Relaxed point defects in GaSiSe (R-3m)

Each is one defect in a periodic cell, named by the atoms that it adds and removes. Nearby atoms may have rearranged, and its site needn't be the most stable one. Unless it was free, the lattice is the bulk crystal's, which may come from another functional.

One interstitial Ga atom (Ga33Se32Si32, charge +3), relaxed in r2SCAN+rVV10:
97
Lattice="7.6023 -4.3892 -11.107 0 8.7784 -11.107 7.6023 4.3892 11.107" pbc="T T T"
Ga 5.71 5.473 -19.412
Se 7.624 4.38 -18.301
Se 7.588 2.208 -15.024
Se 5.69 5.495 -15.035
Se 9.47 5.478 -14.924
Ga 9.494 1.111 -13.909
Ga 7.52 4.363 -13.854
Ga 11.387 4.358 -13.823
Si 7.591 -2.19 -11.508
Si 5.687 1.105 -11.508
Si 9.494 1.106 -11.508
Si 3.803 4.375 -11.515
Si 7.585 4.384 -11.463
Si 1.903 7.667 -11.508
Si 5.706 7.67 -11.514
Si 11.401 4.383 -11.437
Si 9.495 7.684 -11.445
Si 13.308 7.685 -11.438
Si 7.591 0.007 -10.754
Si 5.689 3.285 -10.696
Si 9.491 3.286 -10.702
Si 3.808 6.567 -10.749
Si 7.592 6.58 -10.697
Si 11.402 6.584 -10.692
Ga 7.538 0.031 -8.358
Ga 3.813 6.491 -8.357
Ga 1.88 9.836 -8.388
Ga 5.748 9.844 -8.383
Ga 3.807 0.004 -8.298
Ga 1.922 3.271 -8.302
Ga 5.693 3.273 -8.295
Ga 9.513 3.275 -8.302
Ga 0.009 6.564 -8.303
Ga 7.612 6.566 -8.299
Ga 11.411 6.567 -8.292
Ga 9.512 9.866 -8.302
Se 9.49 -1.095 -7.312
Se 3.81 8.737 -7.287
Se 5.708 -1.107 -7.188
Se 7.606 2.183 -7.185
Se 11.416 2.168 -7.187
Se 1.913 5.468 -7.188
Se 5.709 5.471 -7.178
Se 9.511 5.467 -7.175
Se 13.317 5.469 -7.18
Se 7.6 8.772 -7.186
Se 11.413 8.767 -7.18
Se 3.806 2.182 -7.148
Se 11.399 6.595 -3.958
Se 3.792 0.01 -3.926
Se 7.606 0.005 -3.921
Se 1.888 3.309 -3.926
Se 5.694 3.31 -3.931
Se 9.496 3.306 -3.928
Se 13.292 3.31 -3.918
Se 3.789 6.609 -3.92
Se 7.6 6.595 -3.921
Se 9.498 9.884 -3.918
Se 11.396 0.041 -3.819
Se 5.715 9.873 -3.794
Ga 5.693 -1.089 -2.805
Ga 3.794 2.21 -2.815
Ga 7.593 2.211 -2.808
Ga 15.196 2.213 -2.803
Ga 5.693 5.503 -2.804
Ga 9.512 5.504 -2.811
Ga 13.284 5.506 -2.805
Ga 11.399 8.773 -2.808
Ga 9.458 -1.067 -2.724
Ga 13.326 -1.059 -2.718
Ga 11.392 2.286 -2.749
Ga 7.667 8.747 -2.748
Si 3.803 2.193 -0.414
Si 7.614 2.197 -0.409
Si 11.398 2.21 -0.358
Si 5.715 5.492 -0.405
Si 9.516 5.493 -0.41
Si 7.614 8.771 -0.352
Si 1.898 1.092 0.332
Si 5.71 1.093 0.338
Si 3.805 4.394 0.331
Si 9.499 1.107 0.408
Si 13.303 1.111 0.402
Si 7.62 4.393 0.357
Si 11.403 4.402 0.408
Si 5.712 7.671 0.402
Si 9.518 7.672 0.402
Si 7.615 10.967 0.402
Ga 3.818 4.419 2.717
Ga 7.686 4.415 2.748
Ga 5.712 7.666 2.802
Se 5.736 3.3 3.817
Se 9.516 3.283 3.929
Se 7.617 6.57 3.918
Ga 3.803 2.194 5.553
Se 7.582 4.398 7.194
Ga 9.496 3.304 8.306

Se in place of one Si atom (Ga32Se33Si31, charge +2), relaxed in r2SCAN+rVV10:
96
Lattice="7.6023 -4.3892 -11.107 0 8.7784 -11.107 7.6023 4.3892 11.107" pbc="T T T"
Ga 5.705 5.478 -19.432
Se 7.605 4.38 -18.302
Se 7.601 2.152 -15.02
Se 5.654 5.514 -15.019
Se 9.54 5.511 -15.022
Ga 7.597 4.393 -14.187
Si 7.597 -2.2 -11.511
Si 5.71 1.072 -11.518
Si 9.498 1.058 -11.525
Si 3.775 4.42 -11.525
Se 7.615 4.38 -11.544
Si 11.431 4.408 -11.526
Si 1.882 7.689 -11.512
Si 5.66 7.685 -11.526
Si 9.525 7.682 -11.52
Si 13.303 7.684 -11.512
Si 7.603 -0.015 -10.7
Si 5.602 3.245 -10.676
Si 9.614 3.224 -10.678
Si 3.776 6.596 -10.701
Si 11.412 6.586 -10.703
Si 7.59 6.688 -10.677
Ga 7.607 -0.026 -8.31
Ga 5.722 3.297 -8.272
Ga 9.498 3.287 -8.275
Ga 0.002 6.574 -8.325
Ga 3.788 6.586 -8.311
Ga 7.603 6.552 -8.273
Ga 11.42 6.583 -8.313
Ga 1.903 9.868 -8.323
Ga 5.694 9.874 -8.32
Ga 9.519 9.873 -8.324
Se 5.705 -1.107 -7.184
Se 9.506 -1.106 -7.182
Se 3.809 2.189 -7.212
Se 7.608 2.183 -7.179
Se 11.409 2.184 -7.208
Se 1.9 5.48 -7.184
Se 5.694 5.484 -7.173
Se 9.51 5.477 -7.18
Se 13.307 5.479 -7.185
Se 3.801 8.773 -7.183
Se 7.606 8.765 -7.214
Se 11.408 8.77 -7.185
Se 3.787 0.007 -3.937
Se 7.595 0.013 -3.941
Se 11.4 0.005 -3.933
Se 1.893 3.291 -3.937
Se 5.698 3.296 -3.936
Se 9.501 3.296 -3.936
Se 13.299 3.295 -3.933
Se 3.808 6.581 -3.944
Se 7.599 6.588 -3.933
Se 11.391 6.585 -3.942
Se 5.7 9.885 -3.938
Se 9.492 9.888 -3.937
Ga 5.692 -1.037 -2.803
Ga 9.494 -1.04 -2.798
Ga 3.799 2.204 -2.799
Ga 7.599 2.216 -2.8
Ga 11.394 2.202 -2.794
Ga 1.945 5.464 -2.803
Ga 5.711 5.483 -2.797
Ga 9.486 5.483 -2.797
Ga 13.251 5.468 -2.796
Ga 3.844 8.754 -2.804
Ga 7.596 8.78 -2.797
Ga 11.347 8.758 -2.802
Si 3.793 2.186 -0.408
Si 7.601 2.193 -0.41
Si 11.405 2.19 -0.405
Si 5.708 5.479 -0.408
Si 9.502 5.484 -0.408
Si 7.603 8.784 -0.408
Si 1.896 1.099 0.394
Si 5.708 1.103 0.398
Si 9.497 1.102 0.395
Si 13.302 1.095 0.393
Si 3.82 4.381 0.4
Si 7.608 4.383 0.39
Si 11.394 4.386 0.397
Si 5.715 7.663 0.398
Si 9.499 7.669 0.398
Si 7.595 10.971 0.393
Ga 3.808 4.363 2.789
Ga 7.61 4.381 2.781
Ga 11.409 4.367 2.785
Ga 5.72 7.677 2.787
Ga 9.496 7.679 2.787
Se 5.712 3.284 3.923
Se 9.506 3.284 3.921
Se 7.608 6.572 3.922
Se 7.593 4.397 7.168
Ga 5.701 3.302 8.314
Ga 9.486 3.305 8.314
Ga 7.595 6.583 8.315

One interstitial Ga atom (Ga33Se32Si32, charge +1), relaxed in r2SCAN+rVV10:
97
Lattice="7.6023 -4.3892 -11.107 0 8.7784 -11.107 7.6023 4.3892 11.107" pbc="T T T"
Ga 5.705 5.486 -19.417
Se 7.613 4.385 -18.292
Se 7.589 2.2 -15.034
Se 5.695 5.487 -15.035
Se 9.474 5.475 -14.931
Ga 9.491 1.103 -13.903
Ga 7.523 4.35 -13.852
Ga 11.398 4.348 -13.829
Si 7.592 -2.191 -11.517
Si 5.688 1.105 -11.519
Si 9.495 1.104 -11.517
Si 3.801 4.377 -11.517
Si 7.592 4.385 -11.469
Si 11.403 4.382 -11.455
Si 1.898 7.671 -11.516
Si 5.705 7.672 -11.516
Si 9.497 7.683 -11.456
Si 13.309 7.684 -11.455
Si 7.591 0.006 -10.746
Si 5.692 3.285 -10.695
Si 9.497 3.283 -10.696
Si 3.803 6.571 -10.741
Si 7.593 6.581 -10.695
Si 11.405 6.582 -10.692
Ga 7.528 0.037 -8.364
Ga 3.804 6.489 -8.359
Ga 1.866 9.846 -8.384
Ga 5.744 9.847 -8.383
Ga 3.806 0.006 -8.306
Ga 1.919 3.275 -8.306
Ga 5.694 3.277 -8.304
Ga 9.501 3.282 -8.308
Ga 0.006 6.569 -8.309
Ga 7.606 6.57 -8.308
Ga 11.408 6.576 -8.305
Ga 9.512 9.873 -8.31
Se 9.476 -1.085 -7.294
Se 3.803 8.743 -7.282
Se 5.702 -1.098 -7.175
Se 3.805 2.186 -7.151
Se 7.598 2.187 -7.175
Se 11.409 2.182 -7.184
Se 1.908 5.471 -7.18
Se 5.703 5.474 -7.177
Se 9.505 5.477 -7.178
Se 13.31 5.478 -7.178
Se 7.599 8.776 -7.186
Se 11.409 8.775 -7.179
Se 11.399 6.591 -3.954
Se 3.796 0.002 -3.927
Se 7.606 0 -3.92
Se 1.895 3.299 -3.928
Se 5.7 3.3 -3.928
Se 9.502 3.303 -3.929
Se 13.297 3.306 -3.926
Se 3.796 6.595 -3.922
Se 7.607 6.591 -3.931
Se 9.503 9.875 -3.931
Se 11.403 0.034 -3.824
Se 5.729 9.862 -3.811
Ga 5.693 -1.096 -2.796
Ga 3.797 2.201 -2.801
Ga 7.6 2.207 -2.798
Ga 15.199 2.208 -2.797
Ga 5.705 5.495 -2.797
Ga 9.51 5.5 -2.802
Ga 13.286 5.502 -2.8
Ga 11.399 8.771 -2.8
Ga 9.461 -1.07 -2.723
Ga 13.339 -1.069 -2.722
Ga 11.401 2.288 -2.748
Ga 7.677 8.74 -2.742
Si 3.801 2.195 -0.413
Si 7.612 2.196 -0.411
Si 11.402 2.206 -0.365
Si 5.708 5.494 -0.41
Si 9.513 5.492 -0.411
Si 7.614 8.771 -0.36
Si 1.896 1.094 0.349
Si 5.708 1.094 0.35
Si 3.802 4.395 0.349
Si 9.501 1.105 0.41
Si 13.307 1.106 0.41
Si 7.613 4.392 0.363
Si 11.404 4.4 0.411
Si 5.71 7.673 0.411
Si 9.517 7.672 0.413
Si 7.614 10.969 0.411
Ga 3.807 4.429 2.723
Ga 7.682 4.427 2.745
Ga 5.714 7.674 2.797
Se 5.731 3.302 3.824
Se 9.51 3.29 3.929
Se 7.615 6.577 3.928
Ga 3.802 2.194 5.553
Se 7.592 4.392 7.186
Ga 9.501 3.291 8.311

Ga in place of one Si atom (Ga33Se32Si31, charge -1), relaxed in r2SCAN+rVV10:
96
Lattice="7.6023 -4.3892 -11.107 0 8.7784 -11.107 7.6023 4.3892 11.107" pbc="T T T"
Ga 5.706 5.483 -19.43
Se 7.607 4.386 -18.299
Se 7.595 2.174 -15.064
Se 5.673 5.506 -15.065
Se 9.522 5.509 -15.063
Ga 7.6 -2.184 -13.883
Ga 5.712 1.112 -13.888
Ga 9.479 1.117 -13.887
Ga 3.813 4.403 -13.887
Ga 7.596 4.397 -13.891
Ga 11.379 4.407 -13.885
Ga 5.699 7.668 -13.886
Ga 9.5 7.67 -13.886
Si 7.605 -2.189 -11.494
Si 5.686 1.101 -11.495
Si 9.51 1.108 -11.495
Si 3.802 4.376 -11.494
Ga 7.601 4.391 -11.502
Si 11.401 4.382 -11.493
Si 1.911 7.678 -11.494
Si 5.716 7.69 -11.494
Si 9.494 7.696 -11.494
Si 13.303 7.68 -11.494
Si 7.601 0.011 -10.721
Si 5.687 3.281 -10.706
Si 9.519 3.285 -10.705
Si 3.818 6.576 -10.72
Si 7.607 6.604 -10.707
Si 11.396 6.583 -10.72
Ga 3.803 0.005 -8.321
Ga 7.607 0.004 -8.333
Ga 1.914 3.28 -8.324
Ga 5.689 3.276 -8.334
Ga 9.529 3.275 -8.332
Ga 0.006 6.578 -8.324
Ga 3.816 6.573 -8.332
Ga 7.609 6.599 -8.335
Ga 11.401 6.576 -8.331
Ga 1.908 9.872 -8.324
Ga 5.718 9.867 -8.324
Ga 9.498 9.869 -8.321
Se 5.706 -1.098 -7.198
Se 9.507 -1.098 -7.199
Se 3.791 2.182 -7.163
Se 7.607 2.191 -7.198
Se 11.424 2.182 -7.161
Se 1.908 5.482 -7.198
Se 5.71 5.482 -7.198
Se 9.506 5.482 -7.197
Se 13.306 5.482 -7.198
Se 3.808 8.772 -7.199
Se 7.607 8.791 -7.162
Se 11.406 8.775 -7.197
Se 3.798 0.008 -3.905
Se 7.601 0.007 -3.907
Se 11.403 0.009 -3.907
Se 1.901 3.296 -3.904
Se 5.697 3.299 -3.905
Se 9.5 3.297 -3.906
Se 13.299 3.293 -3.907
Se 3.795 6.592 -3.908
Se 7.597 6.589 -3.906
Se 11.399 6.588 -3.909
Se 5.702 9.879 -3.904
Se 9.497 9.88 -3.904
Ga 1.901 -1.094 -2.775
Ga 13.297 -1.094 -2.776
Ga 3.796 2.198 -2.773
Ga 7.597 2.198 -2.776
Ga 11.402 2.199 -2.776
Ga 5.691 5.497 -2.776
Ga 9.501 5.495 -2.776
Ga 7.599 8.785 -2.773
Si 3.806 2.199 -0.385
Si 7.603 2.198 -0.387
Si 11.402 2.198 -0.387
Si 5.695 5.493 -0.387
Si 9.501 5.488 -0.388
Si 7.603 8.777 -0.385
Si 1.905 1.096 0.395
Si 5.7 1.099 0.393
Si 9.51 1.103 0.396
Si 13.307 1.098 0.395
Si 3.796 4.388 0.393
Si 7.598 4.393 0.394
Si 11.403 4.384 0.395
Si 5.703 7.69 0.394
Si 9.501 7.685 0.393
Si 7.608 10.974 0.395
Ga 3.807 4.396 2.783
Ga 7.605 4.385 2.782
Ga 5.699 7.671 2.784
Se 5.703 3.288 3.91
Se 9.505 3.29 3.913
Se 7.606 6.581 3.911
Se 7.601 4.395 7.207
